Relaxed structures from a DFT study of gaseous CF2Br2; name: dibromodifluoromethane

They can include metastable forms and fragments. An ion may have rearranged or come apart. Learned potentials proposed many of the starting structures.

The neutral form of CF2Br2 (2 Br, 1 C and 2 F atoms, singlet), relaxed in ωB97X-D3(BJ):
5
pbc="F F F"
C -0.111 0.043 0.009
F -1.056 -0.012 -0.93
F -0.624 0.667 1.071
Br 1.391 1.045 -0.654
Br 0.399 -1.744 0.505

The cation of CF2Br2 (2 Br, 1 C and 2 F atoms, charge +1, doublet), relaxed in ωB97X-D3(BJ):
5
pbc="F F F"
C -0.247 0.09 0.003
F -1.049 0.022 -1.011
F -0.798 0.653 1.03
Br 1.492 0.851 -0.447
Br 0.602 -1.616 0.426

The anion of CF2Br2 (2 Br, 1 C and 2 F atoms, charge -1, doublet), relaxed in ωB97X-D3(BJ):
5
pbc="F F F"
C -0.062 0.119 -0.028
F -1.019 0.014 -0.957
F -0.621 0.731 1.023
Br 1.354 1.408 -0.782
Br 0.348 -2.273 0.744
